Relaxed surfaces of AgZn23O24 (C2/m)

Miller indices refer to the conventional cell with roughly a = 12.1 Å, b = 8.5 Å, c = 9.1 Å, beta = 88.9°. A slab's termination, or an adsorbate's site, needn't be the most stable one. Unless it was free, the lattice is the bulk crystal's, which may come from another functional.

A (010) slab (3 Ag, 72 O and 69 Zn atoms, net moment 2.9 μB), relaxed in r2SCAN with the first 48 atoms held:
144
Lattice="9.1046 0 0 0.2023 12.1433 0 0 0 25.1845" pbc="T T F"
O 6.098 3 11.546
O 0.101 6.072 11.474
O 3.209 9.143 11.546
O 3.028 0.028 11.569
Zn 4.579 1.513 11.558
Zn 7.597 1.514 11.588
Zn 1.562 1.551 11.567
O 0.051 3.036 11.574
O 3.108 3.071 11.601
Zn 7.643 4.52 11.58
Zn 1.609 4.558 11.559
Zn 4.627 4.559 11.59
O 6.178 6.043 11.578
O 3.129 6.1 11.578
Zn 1.663 7.623 11.58
Zn 4.68 7.584 11.59
Zn 7.698 7.585 11.559
O 0.152 9.107 11.574
O 6.199 9.072 11.601
Zn 1.71 10.629 11.588
Zn 4.728 10.63 11.558
Zn 7.745 10.592 11.567
O 6.279 12.115 11.569
O 0 0 11.673
Zn 0 0 13.711
Zn 3.026 0.025 13.711
O 4.587 1.505 13.711
O 7.602 1.471 13.711
O 1.556 1.556 13.711
Zn 3.098 3.033 13.711
Zn 6.067 2.985 13.711
Zn 9.13 3.018 13.711
O 7.507 4.378 13.711
O 1.63 4.52 13.711
O 4.594 4.57 13.711
Zn 6.165 6.032 13.711
Ag 0.101 6.072 13.711
Zn 3.142 6.111 13.711
O 4.713 7.574 13.711
O 7.677 7.623 13.711
O 1.8 7.766 13.711
Zn 0.177 9.125 13.711
Zn 6.209 9.11 13.711
Zn 3.24 9.159 13.711
O 4.72 10.638 13.711
O 7.751 10.587 13.711
O 1.704 10.673 13.711
Zn 6.281 12.119 13.711
O 0.119 0.103 7.11
O 3.12 0.416 7.25
Zn 7.494 1.071 7.232
O 6.243 2.56 7.203
O 3.17 3.458 7.218
O 6.275 5.591 7.233
O 3.188 6.48 7.25
O 6.304 8.607 7.167
O 3.247 9.515 7.228
O 6.388 11.676 7.248
Zn 1.463 1.571 7.332
Zn 4.447 1.85 7.297
O 0.14 3.108 7.308
Zn 7.537 4.107 7.293
Zn 1.492 4.584 7.334
Zn 4.482 4.89 7.276
O 0.173 6.134 7.287
Zn 7.566 7.138 7.269
Zn 4.513 7.914 7.258
O 0.217 9.181 7.313
Zn 7.589 10.145 7.306
Zn 1.57 10.649 7.304
Zn 4.576 10.956 7.306
Zn 1.513 7.619 7.35
Zn 3.043 0.134 9.431
O 4.616 1.538 9.436
O 1.699 1.78 9.43
Zn 6.104 2.963 9.427
Zn 9.148 2.989 9.435
Zn 3.122 3.188 9.43
O 4.643 4.584 9.446
O 1.645 4.722 9.434
Zn 6.167 5.973 9.428
Zn 9.162 6.001 9.401
Zn 3.119 6.197 9.436
O 7.691 7.413 9.438
O 4.678 7.609 9.441
O 1.678 7.744 9.439
Zn 6.159 8.979 9.437
Zn 9.187 9.026 9.437
Zn 3.191 9.204 9.426
O 1.809 10.727 9.429
O 4.712 10.664 9.435
Zn 6.263 12.04 9.421
Ag 9.289 12.105 9.408
O 7.547 1.439 9.455
O 7.659 4.403 9.451
O 7.614 10.33 9.458
O 0.207 12.14 15.749
O 3.027 0.021 15.835
O 6.06 0.007 15.84
Zn 1.546 1.494 15.836
O 0.066 3.045 15.825
O 3.089 3.033 15.848
Zn 4.559 4.552 15.836
O 3.04 6.049 15.812
O 6.094 6.07 15.822
Zn 1.722 7.625 15.849
O 0.211 9.091 15.823
O 3.274 9.127 15.84
O 6.286 9.117 15.829
Zn 4.613 1.508 15.857
Zn 7.656 1.48 15.896
O 6.101 3.034 15.862
Zn 1.534 4.538 15.862
Zn 7.569 4.525 15.853
O 9.096 6.042 15.923
Zn 4.723 7.613 15.852
Zn 7.736 7.607 15.877
Zn 1.67 10.63 15.855
Zn 4.736 10.624 15.864
Zn 7.793 10.649 15.901
Zn 3.057 12.029 17.942
O 1.851 1.578 18.037
O 4.873 1.59 18.036
O 7.852 1.726 18.021
Zn 0.263 2.924 17.965
Zn 3.312 2.895 17.962
Zn 6.291 2.96 17.985
O 4.247 4.624 18.026
Zn 2.795 5.91 17.977
Zn 8.849 5.923 18.012
Zn 5.807 5.962 17.977
O 1.973 7.642 17.997
O 4.979 7.713 18.014
O 8.031 7.696 18.041
Zn 0.404 8.944 17.969
Zn 3.375 9.043 17.975
Zn 6.438 8.993 17.989
O 1.62 10.488 18.009
O 4.493 10.713 18.008
O 7.455 10.658 18.018
Zn 6.065 12.029 17.973
O 1.207 4.62 18.052
O 7.249 4.679 18.05
Ag 9.237 12.072 18.355

A (20-1) slab (3 Ag, 72 O and 69 Zn atoms, net moment 0.4 μB), relaxed in r2SCAN:
144
Lattice="8.5479 0 0 4.2739 11.0277 0 0 0 29.4394" pbc="T T F"
O 2.231 5.317 7.009
O 4.744 3.441 7.115
Zn 4.114 5.232 7.149
Zn 6.544 3.367 7.604
Zn 1.831 3.55 7.617
O 8.426 3.33 7.683
O 2.236 1.633 8.061
Zn 4.295 1.638 8.089
O 6.377 1.385 8.183
Zn 8.506 1.433 8.192
O 4.742 6.604 8.299
Zn 10.259 6.569 8.298
O 4.326 10.5 8.465
Zn 10.633 10.469 8.522
Zn 6.451 10.606 8.53
O 8.526 10.553 8.499
O 10.644 8.447 8.741
Zn 4.364 8.474 8.757
O 6.482 8.617 8.934
Zn 8.479 8.575 8.942
Zn 6.472 6.446 9.18
O 8.487 6.46 9.187
O 6.498 4.244 9.61
Zn 8.511 4.267 9.593
Ag 4.184 4.373 9.577
O 1.951 4.055 9.724
O 4.299 1.924 10.214
Zn 6.39 2.016 10.174
Zn 2.138 2.053 10.163
O 8.498 1.904 10.256
O 10.705 10.817 10.638
Zn 4.262 10.881 10.573
Zn 8.554 10.942 10.583
O 6.382 10.973 10.638
Zn 10.709 8.732 10.921
O 4.254 8.77 10.903
Zn 6.386 8.828 10.988
O 8.57 8.823 11.031
O 6.304 6.717 11.275
Zn 8.62 6.727 11.285
O 10.742 6.738 11.435
Zn 4.245 6.726 11.47
Zn 6.385 4.636 11.71
Zn 2.127 4.657 11.701
O 8.51 4.687 11.69
O 4.267 4.63 11.883
O 2.129 2.464 12.243
Zn 4.26 2.514 12.197
O 6.402 2.472 12.212
Zn 8.547 2.563 12.176
Zn 2.165 0.345 12.637
Zn 6.375 0.291 12.629
O 4.276 0.315 12.713
O 8.532 0.254 12.72
Zn 4.257 9.186 13.128
O 6.382 9.225 13.072
Zn 8.558 9.226 13.078
O 10.703 9.223 13.139
O 8.512 7.121 13.445
O 4.296 7.133 13.499
Zn 6.403 7.117 13.459
Zn 10.685 7.119 13.487
O 2.157 5.033 13.85
O 6.37 5.048 13.846
Zn 8.543 5.079 13.817
Zn 4.26 5.009 13.899
Zn 6.415 2.95 14.244
O 8.544 3.105 14.164
O 4.261 2.855 14.293
Zn 2.12 2.96 14.261
O 2.105 0.746 14.72
Zn 4.272 0.746 14.72
O 6.427 0.746 14.72
Ag 8.537 0.746 14.72
O 8.535 9.664 15.146
Zn 6.394 9.559 15.178
Zn 10.689 9.569 15.195
O 4.27 9.414 15.276
Zn 8.534 7.51 15.54
Zn 4.27 7.44 15.622
O 6.431 7.486 15.589
O 10.644 7.471 15.593
O 8.57 5.386 15.941
Zn 2.129 5.403 15.98
O 4.238 5.398 15.994
Zn 6.411 5.4 15.953
O 6.429 3.296 16.3
Zn 8.531 3.333 16.312
O 2.108 3.294 16.367
Zn 4.284 3.293 16.362
O 4.276 1.176 16.727
O 8.532 1.237 16.72
Zn 2.165 1.146 16.802
Zn 6.375 1.201 16.81
Zn 8.534 10.005 17.243
O 10.675 10.047 17.228
O 6.403 10.055 17.196
Zn 4.273 9.956 17.264
O 8.541 7.889 17.556
O 4.236 7.832 17.75
Zn 6.401 7.862 17.738
Zn 10.659 7.883 17.729
O 6.468 5.781 18.005
Zn 8.519 5.793 17.969
Zn 4.346 5.792 18.155
O 10.577 5.802 18.165
O 4.296 3.696 18.409
Zn 2.112 3.691 18.452
O 8.528 3.749 18.537
Zn 6.435 3.788 18.519
O 2.108 1.546 18.802
O 6.431 1.702 18.801
Zn 4.28 1.577 18.857
Zn 8.536 1.638 18.867
O 4.224 10.615 19.183
O 8.573 10.595 19.226
Zn 6.412 10.466 19.276
Zn 10.664 10.504 19.265
O 6.225 8.464 19.715
Zn 4.237 8.252 19.846
O 10.772 8.275 19.829
Ag 8.458 8.146 19.862
O 4.213 6.059 20.252
Zn 10.746 6.073 20.26
O 2.208 3.902 20.505
Zn 4.205 3.944 20.498
Zn 8.638 4.045 20.682
O 6.371 4.072 20.698
Zn 2.177 1.913 20.909
O 4.252 1.966 20.941
Zn 6.359 2.05 20.918
O 8.6 2.019 20.974
O 9.016 5.915 21.141
Zn 5.985 5.95 21.142
Zn 8.506 0.058 21.248
O 6.377 0.107 21.256
O 6.509 10.886 21.378
Zn 8.569 10.881 21.35
Zn 6.105 8.969 21.822
O 4.152 9.189 21.756
Zn 10.818 9.152 21.835
Zn 8.388 7.287 22.291
O 9.017 9.078 22.325
O 6.505 7.202 22.43
